Relaxed structures from a DFT study of interstitial Mg at the threading edge (a-type) dislocation in GaN (P63mc)

They can include metastable forms and reference structures, such as a clean host or a free molecule. Learned potentials proposed many of the starting structures, and made any amorphous part.

The defect in the dipole's cell (Ga340MgN340, charge +1, net moment 1 μB), relaxed in r2SCAN:
681
Lattice="27.1054 0 -0.0001 1.511 27.6512 -0.0001 0 0 10.3674" pbc="T T T"
Ga 4.134 4.714 0.006
Ga 7.859 4.729 0.007
Ga 18.379 21.114 0.014
Ga 15.373 21.306 0
Ga 21.11 23.696 0.035
Ga 17.448 23.917 0.023
Ga 24.62 23.946 0.002
Ga 14.099 24.092 -0.001
Ga 19.344 26.462 0.003
Ga 22.738 26.488 0.001
Ga 15.928 26.664 0.003
Ga 21.007 20.401 0.353
N 19.526 7.002 1.947
N 22.735 7.026 1.947
N 16.324 7.063 1.948
N 25.96 7.142 1.948
N 2.103 7.358 1.947
N 9.884 7.404 1.948
N 5.208 7.791 1.932
N 6.785 7.8 1.933
N 17.977 9.807 1.938
N 21.078 9.775 1.937
N 14.904 9.938 1.941
N 24.172 9.854 1.937
N 27.215 10.047 1.938
N 11.874 10.128 1.941
N 3.037 10.37 1.922
N 8.941 10.408 1.923
N 5.989 10.645 1.908
N 19.525 12.554 1.927
N 22.574 12.578 1.926
N 16.498 12.688 1.933
N 25.583 12.77 1.932
N 13.503 12.895 1.937
N 1.437 13.059 1.931
N 10.53 13.121 1.933
N 4.439 13.287 1.927
N 7.526 13.306 1.928
N 21.037 15.284 1.903
N 18.038 15.411 1.924
N 24.024 15.471 1.923
N 15.068 15.658 1.934
N 26.979 15.774 1.931
N 12.078 15.864 1.936
N 2.89 15.983 1.933
N 9.054 16.022 1.935
N 5.97 16.062 1.935
N 19.579 18.063 1.908
N 22.475 18.113 1.905
N 16.658 18.403 1.93
N 25.379 18.492 1.926
N 13.656 18.608 1.937
N 1.302 18.692 1.936
N 4.391 18.799 1.939
N 7.507 18.817 1.94
N 10.606 18.75 1.939
N 18.453 21.076 1.941
N 26.65 21.353 1.95
N 2.716 21.492 1.947
N 9.096 21.541 1.947
N 12.266 21.45 1.947
N 5.908 21.557 1.947
N 17.38 23.908 1.944
N 19.526 1.515 1.961
N 16.199 1.571 1.962
N 22.869 1.576 1.961
N 12.813 1.749 1.961
N 26.262 1.733 1.96
N 2.568 1.917 1.962
N 9.419 1.928 1.963
N 5.997 2.094 1.972
N 17.886 4.268 1.955
N 21.166 4.256 1.955
N 24.477 4.335 1.956
N 14.592 4.36 1.957
N 0.736 4.498 1.961
N 11.241 4.531 1.962
N 4.173 4.708 1.974
N 7.817 4.724 1.976
N 13.119 7.199 1.951
N 23.556 21.176 1.956
N 15.402 21.301 1.952
N 21.205 23.641 1.966
N 24.635 23.911 1.963
N 14.08 24.071 1.957
N 27.998 24.097 1.955
N 4.217 24.236 1.954
N 10.784 24.22 1.954
N 7.505 24.278 1.954
N 19.359 26.419 1.973
N 22.749 26.467 1.969
N 26.169 26.647 1.961
N 15.916 26.653 1.963
N 2.461 26.827 1.958
N 12.539 26.823 1.959
N 5.838 26.979 1.961
N 9.175 26.977 1.962
Ga 19.723 19.861 2.53
Ga 22.272 19.912 2.514
Mg 19.153 22.936 2.549
Ga 17.856 0.638 2.587
Ga 21.204 0.668 2.59
Ga 14.469 0.825 2.591
Ga 24.596 0.829 2.59
Ga 0.895 1.006 2.591
Ga 11.085 1.003 2.591
Ga 4.312 1.174 2.589
Ga 7.682 1.173 2.589
Ga 16.226 3.419 2.587
Ga 19.522 3.363 2.587
Ga 22.833 3.418 2.588
Ga 12.887 3.581 2.59
Ga 26.186 3.565 2.59
Ga 2.48 3.746 2.598
Ga 9.507 3.759 2.598
Ga 5.998 3.959 2.605
Ga 17.912 6.109 2.586
Ga 21.135 6.097 2.586
Ga 14.692 6.202 2.587
Ga 24.373 6.172 2.586
Ga 0.524 6.327 2.59
Ga 11.457 6.364 2.59
Ga 3.796 6.509 2.603
Ga 8.2 6.527 2.604
Ga 19.52 8.839 2.586
Ga 16.404 8.903 2.588
Ga 22.649 8.863 2.587
Ga 13.326 9.042 2.591
Ga 25.755 8.977 2.59
Ga 1.697 9.183 2.597
Ga 10.295 9.236 2.598
Ga 4.606 9.566 2.605
Ga 7.384 9.582 2.606
Ga 17.978 11.638 2.585
Ga 21.056 11.602 2.584
Ga 24.13 11.685 2.586
Ga 14.942 11.782 2.587
Ga 27.151 11.891 2.588
Ga 11.944 11.982 2.588
Ga 3.006 12.199 2.591
Ga 8.974 12.238 2.592
Ga 5.988 12.412 2.596
Ga 19.508 14.367 2.579
Ga 22.575 14.391 2.58
Ga 16.486 14.52 2.584
Ga 25.587 14.601 2.583
Ga 13.511 14.745 2.584
Ga 1.442 14.893 2.585
Ga 10.523 14.958 2.587
Ga 4.449 15.096 2.59
Ga 7.506 15.116 2.591
Ga 21.037 17.057 2.582
Ga 18.022 17.225 2.582
Ga 24.034 17.284 2.581
Ga 15.095 17.506 2.581
Ga 26.957 17.612 2.581
Ga 12.093 17.704 2.586
Ga 2.875 17.808 2.587
Ga 9.044 17.848 2.588
Ga 5.956 17.885 2.588
Ga 16.871 20.24 2.597
Ga 25.173 20.312 2.602
Ga 13.795 20.444 2.588
Ga 1.171 20.517 2.589
Ga 4.331 20.627 2.587
Ga 7.502 20.647 2.586
Ga 10.662 20.582 2.586
Ga 22.979 22.97 2.584
Ga 15.718 23.132 2.576
Ga 26.371 23.17 2.584
Ga 2.591 23.32 2.584
Ga 12.402 23.282 2.584
Ga 5.873 23.389 2.585
Ga 9.134 23.375 2.585
Ga 21.076 25.516 2.59
Ga 17.565 25.693 2.588
Ga 24.504 25.74 2.59
Ga 14.191 25.898 2.586
Ga 27.908 25.923 2.588
Ga 4.18 26.071 2.587
Ga 7.508 26.117 2.586
Ga 10.83 26.056 2.586
N 20.23 19.874 4.438
N 21.82 19.893 4.43
N 16.222 3.441 4.549
N 19.523 3.383 4.548
N 22.833 3.438 4.548
N 26.182 3.587 4.549
N 17.915 6.116 4.54
N 21.131 6.106 4.539
N 14.712 6.205 4.54
N 24.352 6.179 4.539
N 0.453 6.324 4.538
N 11.53 6.357 4.54
N 3.569 6.49 4.525
N 8.43 6.508 4.526
N 19.518 8.836 4.531
N 16.405 8.895 4.531
N 22.644 8.859 4.53
N 13.339 9.028 4.532
N 25.743 8.966 4.53
N 1.666 9.162 4.531
N 10.328 9.211 4.533
N 4.541 9.532 4.507
N 7.45 9.547 4.508
N 17.97 11.625 4.524
N 21.057 11.593 4.524
N 24.139 11.672 4.524
N 14.935 11.767 4.528
N 27.159 11.875 4.527
N 11.937 11.96 4.531
N 3.006 12.184 4.521
N 8.975 12.222 4.522
N 5.989 12.366 4.512
N 19.502 14.35 4.512
N 22.585 14.375 4.512
N 16.487 14.515 4.522
N 25.592 14.594 4.521
N 13.506 14.727 4.529
N 1.45 14.88 4.524
N 10.515 14.942 4.527
N 4.455 15.074 4.523
N 7.498 15.093 4.524
N 21.038 17.026 4.495
N 18.073 17.242 4.508
N 23.996 17.295 4.507
N 15.126 17.498 4.528
N 26.936 17.602 4.524
N 12.101 17.691 4.531
N 2.868 17.796 4.529
N 9.041 17.835 4.531
N 5.951 17.875 4.53
N 24.978 20.296 4.547
N 13.865 20.435 4.542
N 28.212 20.513 4.541
N 4.31 20.627 4.539
N 7.5 20.647 4.539
N 10.681 20.579 4.54
N 26.332 23.174 4.55
N 2.576 23.332 4.546
N 12.419 23.29 4.548
N 5.869 23.401 4.545
N 9.137 23.385 4.545
N 17.851 0.68 4.555
N 21.205 0.688 4.557
N 14.47 0.847 4.555
N 24.595 0.855 4.552
N 0.896 1.037 4.554
N 11.083 1.03 4.555
N 4.317 1.211 4.559
N 7.675 1.208 4.559
N 12.89 3.598 4.551
N 2.475 3.77 4.56
N 9.511 3.779 4.561
N 5.997 4.029 4.577
N 17.088 20.233 4.552
N 19.208 22.942 4.647
N 22.899 22.957 4.565
N 15.76 23.127 4.554
N 21.046 25.559 4.571
N 17.596 25.733 4.561
N 24.489 25.756 4.557
N 14.197 25.919 4.552
N 27.901 25.946 4.552
N 4.18 26.097 4.551
N 7.507 26.138 4.55
N 10.827 26.08 4.552
Ga 4.881 7.714 5.096
Ga 7.114 7.727 5.097
Ga 19.524 1.536 5.178
Ga 16.195 1.595 5.179
Ga 22.863 1.595 5.179
Ga 12.823 1.76 5.181
Ga 26.253 1.754 5.18
Ga 2.56 1.935 5.181
Ga 9.429 1.94 5.181
Ga 5.999 2.115 5.18
Ga 17.886 4.279 5.176
Ga 21.163 4.27 5.176
Ga 24.465 4.349 5.176
Ga 14.6 4.371 5.176
Ga 0.71 4.505 5.175
Ga 11.269 4.533 5.176
Ga 4.126 4.724 5.185
Ga 7.868 4.738 5.186
Ga 19.524 7.005 5.175
Ga 22.718 7.03 5.175
Ga 16.338 7.064 5.175
Ga 25.908 7.143 5.175
Ga 13.172 7.196 5.175
Ga 1.945 7.348 5.181
Ga 10.046 7.391 5.182
Ga 17.975 9.8 5.177
Ga 21.073 9.769 5.177
Ga 24.162 9.848 5.178
Ga 14.913 9.931 5.177
Ga 27.191 10.041 5.18
Ga 11.899 10.118 5.18
Ga 3.008 10.374 5.178
Ga 8.975 10.411 5.179
Ga 5.991 10.578 5.169
Ga 19.518 12.542 5.176
Ga 22.577 12.566 5.177
Ga 16.493 12.682 5.175
Ga 25.587 12.762 5.176
Ga 13.499 12.882 5.177
Ga 1.443 13.053 5.177
Ga 10.528 13.115 5.179
Ga 4.45 13.266 5.18
Ga 7.517 13.285 5.18
Ga 21.036 15.26 5.182
Ga 18.045 15.414 5.173
Ga 24.02 15.466 5.172
Ga 15.067 15.65 5.176
Ga 26.986 15.763 5.176
Ga 12.074 15.852 5.179
Ga 2.899 15.97 5.179
Ga 9.045 16.009 5.18
Ga 5.97 16.052 5.18
Ga 19.633 18.097 5.173
Ga 22.421 18.123 5.172
Ga 16.705 18.406 5.183
Ga 25.348 18.472 5.185
Ga 13.681 18.595 5.18
Ga 1.286 18.679 5.18
Ga 10.613 18.741 5.18
Ga 4.385 18.793 5.18
Ga 7.506 18.812 5.18
Ga 18.8 21.146 5.194
Ga 23.262 21.154 5.181
Ga 15.531 21.291 5.17
Ga 26.545 21.343 5.174
Ga 12.313 21.447 5.177
Ga 2.68 21.493 5.177
Ga 9.109 21.542 5.178
Ga 5.9 21.56 5.178
Ga 21.003 23.673 5.21
Ga 17.532 23.88 5.191
Ga 24.573 23.916 5.186
Ga 14.13 24.074 5.177
Ga 27.974 24.108 5.18
Ga 4.211 24.249 5.178
Ga 10.8 24.228 5.178
Ga 7.508 24.288 5.178
Ga 19.347 26.469 5.176
Ga 22.727 26.479 5.182
Ga 15.938 26.651 5.181
Ga 26.154 26.667 5.182
Ga 2.455 26.848 5.18
Ga 12.551 26.836 5.18
Ga 5.841 26.996 5.179
Ga 9.176 26.992 5.179
N 19.525 1.516 7.144
N 16.198 1.572 7.146
N 22.864 1.569 7.145
N 12.817 1.742 7.145
N 26.259 1.73 7.144
N 2.567 1.917 7.148
N 9.42 1.927 7.149
N 17.886 4.267 7.139
N 21.166 4.256 7.138
N 24.475 4.333 7.14
N 14.591 4.36 7.141
N 0.735 4.495 7.144
N 11.243 4.528 7.145
N 19.526 7.002 7.131
N 22.735 7.027 7.131
N 16.325 7.063 7.132
N 25.959 7.141 7.134
N 13.119 7.199 7.135
N 2.103 7.355 7.14
N 9.884 7.4 7.142
N 5.213 7.791 7.147
N 6.778 7.802 7.148
N 17.978 9.808 7.122
N 21.078 9.777 7.121
N 14.904 9.939 7.124
N 24.171 9.856 7.122
N 27.215 10.047 7.122
N 11.875 10.128 7.125
N 3.038 10.37 7.109
N 8.943 10.409 7.11
N 5.989 10.648 7.086
N 19.525 12.559 7.112
N 22.573 12.584 7.112
N 16.499 12.691 7.115
N 25.584 12.77 7.114
N 13.504 12.897 7.121
N 1.438 13.059 7.115
N 10.531 13.123 7.117
N 4.438 13.288 7.11
N 7.527 13.308 7.11
N 21.036 15.3 7.103
N 18.039 15.418 7.102
N 24.025 15.471 7.102
N 15.071 15.666 7.119
N 26.98 15.775 7.116
N 12.079 15.866 7.119
N 2.89 15.984 7.116
N 9.055 16.023 7.118
N 5.971 16.063 7.118
N 19.565 18.117 7.079
N 22.488 18.147 7.079
N 16.665 18.417 7.116
N 25.384 18.489 7.116
N 13.662 18.609 7.12
N 1.301 18.691 7.119
N 4.392 18.799 7.122
N 7.508 18.818 7.123
N 10.61 18.751 7.122
N 18.56 21.115 7.12
N 23.483 21.149 7.101
N 15.435 21.3 7.111
N 26.629 21.351 7.113
N 2.709 21.491 7.124
N 9.101 21.541 7.128
N 12.28 21.45 7.124
N 5.907 21.556 7.128
N 24.598 23.895 7.15
N 14.106 24.067 7.137
N 27.988 24.092 7.138
N 4.215 24.234 7.137
N 10.792 24.218 7.137
N 7.507 24.277 7.137
N 15.931 26.631 7.145
N 26.16 26.639 7.145
N 2.458 26.824 7.142
N 12.545 26.819 7.143
N 5.838 26.977 7.145
N 9.177 26.975 7.145
N 5.997 2.092 7.156
N 4.173 4.71 7.156
N 7.818 4.725 7.157
N 21.057 23.61 7.2
N 17.48 23.87 7.168
N 19.355 26.436 7.151
N 22.729 26.447 7.153
Ga 21.034 17.106 7.737
Ga 24.023 17.292 7.75
Ga 16.91 20.252 7.748
Ga 25.14 20.315 7.745
Ga 17.856 0.647 7.772
Ga 21.198 0.658 7.77
Ga 14.474 0.815 7.772
Ga 24.593 0.824 7.772
Ga 0.895 1.006 7.773
Ga 11.086 1.001 7.773
Ga 4.312 1.174 7.771
Ga 7.683 1.173 7.772
Ga 16.224 3.42 7.771
Ga 19.523 3.364 7.771
Ga 22.831 3.415 7.77
Ga 12.888 3.577 7.772
Ga 26.185 3.563 7.772
Ga 2.483 3.75 7.776
Ga 9.504 3.762 7.777
Ga 5.998 3.961 7.778
Ga 17.912 6.109 7.77
Ga 21.135 6.097 7.77
Ga 14.691 6.201 7.77
Ga 24.372 6.171 7.769
Ga 0.527 6.326 7.767
Ga 11.453 6.363 7.767
Ga 3.823 6.523 7.769
Ga 8.171 6.542 7.77
Ga 19.521 8.84 7.77
Ga 16.404 8.904 7.771
Ga 22.648 8.863 7.77
Ga 13.326 9.041 7.773
Ga 25.755 8.976 7.773
Ga 1.698 9.181 7.775
Ga 10.294 9.234 7.776
Ga 4.612 9.551 7.759
Ga 7.381 9.567 7.758
Ga 17.979 11.641 7.768
Ga 21.056 11.605 7.767
Ga 24.129 11.688 7.769
Ga 14.943 11.783 7.769
Ga 27.151 11.891 7.769
Ga 11.944 11.983 7.771
Ga 3.008 12.197 7.77
Ga 8.973 12.237 7.771
Ga 5.989 12.411 7.77
Ga 19.506 14.376 7.764
Ga 22.576 14.4 7.764
Ga 16.489 14.524 7.763
Ga 25.586 14.602 7.763
Ga 13.514 14.748 7.768
Ga 1.443 14.893 7.768
Ga 10.524 14.959 7.77
Ga 4.449 15.097 7.772
Ga 7.507 15.117 7.772
Ga 18.038 17.24 7.751
Ga 15.101 17.514 7.768
Ga 26.959 17.612 7.769
Ga 12.096 17.706 7.769
Ga 2.876 17.809 7.77
Ga 9.045 17.849 7.77
Ga 5.957 17.886 7.771
Ga 19.88 19.926 7.771
Ga 22.157 19.959 7.764
Ga 13.811 20.447 7.758
Ga 1.16 20.519 7.759
Ga 4.328 20.628 7.765
Ga 7.503 20.648 7.767
Ga 10.668 20.584 7.765
Ga 19.117 22.884 7.805
Ga 22.947 22.92 7.775
Ga 15.723 23.115 7.765
Ga 26.359 23.163 7.764
Ga 2.587 23.318 7.765
Ga 12.412 23.28 7.764
Ga 5.873 23.388 7.767
Ga 9.138 23.374 7.767
Ga 21.042 25.517 7.771
Ga 17.589 25.703 7.773
Ga 24.492 25.728 7.768
Ga 14.196 25.895 7.77
Ga 27.904 25.921 7.769
Ga 4.179 26.07 7.769
Ga 7.508 26.116 7.769
Ga 10.832 26.055 7.769
N 17.853 0.673 9.742
N 21.205 0.689 9.738
N 14.468 0.853 9.735
N 24.598 0.863 9.734
N 0.9 1.046 9.736
N 11.079 1.038 9.737
N 4.318 1.216 9.742
N 7.674 1.213 9.742
N 16.222 3.44 9.733
N 19.523 3.382 9.732
N 22.833 3.439 9.731
N 12.888 3.601 9.733
N 26.184 3.591 9.732
N 2.482 3.781 9.742
N 9.504 3.79 9.743
N 17.914 6.116 9.723
N 21.131 6.106 9.723
N 14.707 6.205 9.723
N 24.355 6.18 9.722
N 0.465 6.322 9.719
N 11.517 6.354 9.72
N 3.629 6.499 9.713
N 8.369 6.517 9.714
N 19.518 8.835 9.715
N 16.403 8.894 9.715
N 22.646 8.858 9.714
N 13.332 9.023 9.715
N 25.748 8.964 9.713
N 1.68 9.158 9.713
N 10.316 9.209 9.715
N 4.564 9.548 9.684
N 7.431 9.566 9.684
N 17.97 11.624 9.708
N 21.057 11.593 9.707
N 24.141 11.671 9.707
N 14.926 11.756 9.711
N 27.17 11.864 9.71
N 11.93 11.955 9.714
N 3.015 12.181 9.702
N 8.969 12.221 9.704
N 5.99 12.38 9.691
N 19.499 14.355 9.698
N 22.588 14.379 9.697
N 16.462 14.488 9.702
N 25.617 14.569 9.702
N 13.492 14.717 9.711
N 1.463 14.871 9.707
N 10.508 14.937 9.71
N 4.459 15.075 9.705
N 7.498 15.095 9.706
N 21.037 17.071 9.67
N 17.988 17.18 9.682
N 24.076 17.239 9.682
N 15.078 17.481 9.71
N 26.979 17.588 9.709
N 12.078 17.684 9.713
N 2.887 17.792 9.711
N 9.034 17.833 9.713
N 5.956 17.874 9.712
N 19.578 19.811 9.714
N 22.468 19.86 9.718
N 16.8 20.233 9.694
N 25.247 20.308 9.697
N 13.765 20.434 9.714
N 1.198 20.514 9.714
N 4.338 20.627 9.718
N 7.498 20.647 9.719
N 10.649 20.579 9.718
N 22.984 22.928 9.745
N 15.706 23.129 9.729
N 26.371 23.187 9.734
N 2.592 23.339 9.729
N 12.4 23.296 9.729
N 5.873 23.405 9.728
N 9.132 23.389 9.728
N 21.051 25.553 9.747
N 17.587 25.748 9.735
N 24.5 25.771 9.736
N 14.188 25.931 9.734
N 27.91 25.96 9.733
N 4.184 26.104 9.734
N 7.506 26.143 9.733
N 10.823 26.087 9.734
N 5.997 4.034 9.757
N 19.127 22.889 9.788
Ga 21.036 15.278 10.345
Ga 19.53 18.014 10.347
Ga 22.519 18.05 10.343
Ga 19.524 1.536 10.363
Ga 16.195 1.594 10.363
Ga 22.865 1.599 10.363
Ga 12.821 1.764 10.364
Ga 26.255 1.759 10.363
Ga 2.563 1.941 10.363
Ga 9.426 1.946 10.364
Ga 5.999 2.116 10.364
Ga 17.886 4.278 10.36
Ga 21.162 4.27 10.36
Ga 24.465 4.35 10.36
Ga 14.6 4.37 10.36
Ga 0.713 4.504 10.361
Ga 11.266 4.531 10.361
Ga 19.524 7.005 10.359
Ga 22.72 7.03 10.359
Ga 16.337 7.062 10.359
Ga 25.912 7.142 10.358
Ga 13.167 7.194 10.358
Ga 1.946 7.344 10.361
Ga 10.046 7.388 10.362
Ga 4.8 7.798 10.353
Ga 7.199 7.815 10.355
Ga 17.975 9.798 10.36
Ga 21.074 9.769 10.36
Ga 24.164 9.847 10.361
Ga 14.907 9.924 10.361
Ga 27.198 10.035 10.364
Ga 11.895 10.114 10.364
Ga 3.006 10.381 10.364
Ga 8.978 10.42 10.364
Ga 5.991 10.616 10.363
Ga 19.519 12.543 10.358
Ga 22.577 12.567 10.359
Ga 16.484 12.666 10.36
Ga 25.597 12.747 10.36
Ga 13.493 12.876 10.36
Ga 1.447 13.049 10.36
Ga 10.526 13.113 10.362
Ga 4.45 13.273 10.364
Ga 7.519 13.293 10.365
Ga 18.013 15.379 10.357
Ga 24.051 15.434 10.357
Ga 15.052 15.639 10.357
Ga 12.065 15.848 10.361
Ga 26.999 15.753 10.357
Ga 2.905 15.969 10.363
Ga 9.044 16.01 10.364
Ga 5.972 16.054 10.364
Ga 16.646 18.396 10.354
Ga 25.401 18.471 10.351
Ga 13.648 18.593 10.362
Ga 1.315 18.681 10.362
Ga 10.6 18.742 10.363
Ga 4.397 18.795 10.363
Ga 7.505 18.814 10.364
Ga 23.657 21.17 10.363
Ga 26.69 21.364 10.364
Ga 2.729 21.501 10.362
Ga 9.095 21.546 10.363
Ga 12.258 21.455 10.363
Ga 5.911 21.564 10.362
Ga 27.998 24.128 10.363
Ga 10.788 24.237 10.362
Ga 4.22 24.257 10.362
Ga 7.507 24.294 10.362
Ga 26.165 26.68 10.365
Ga 12.544 26.845 10.364
Ga 2.462 26.858 10.364
Ga 5.842 27.001 10.363
Ga 9.175 26.997 10.363
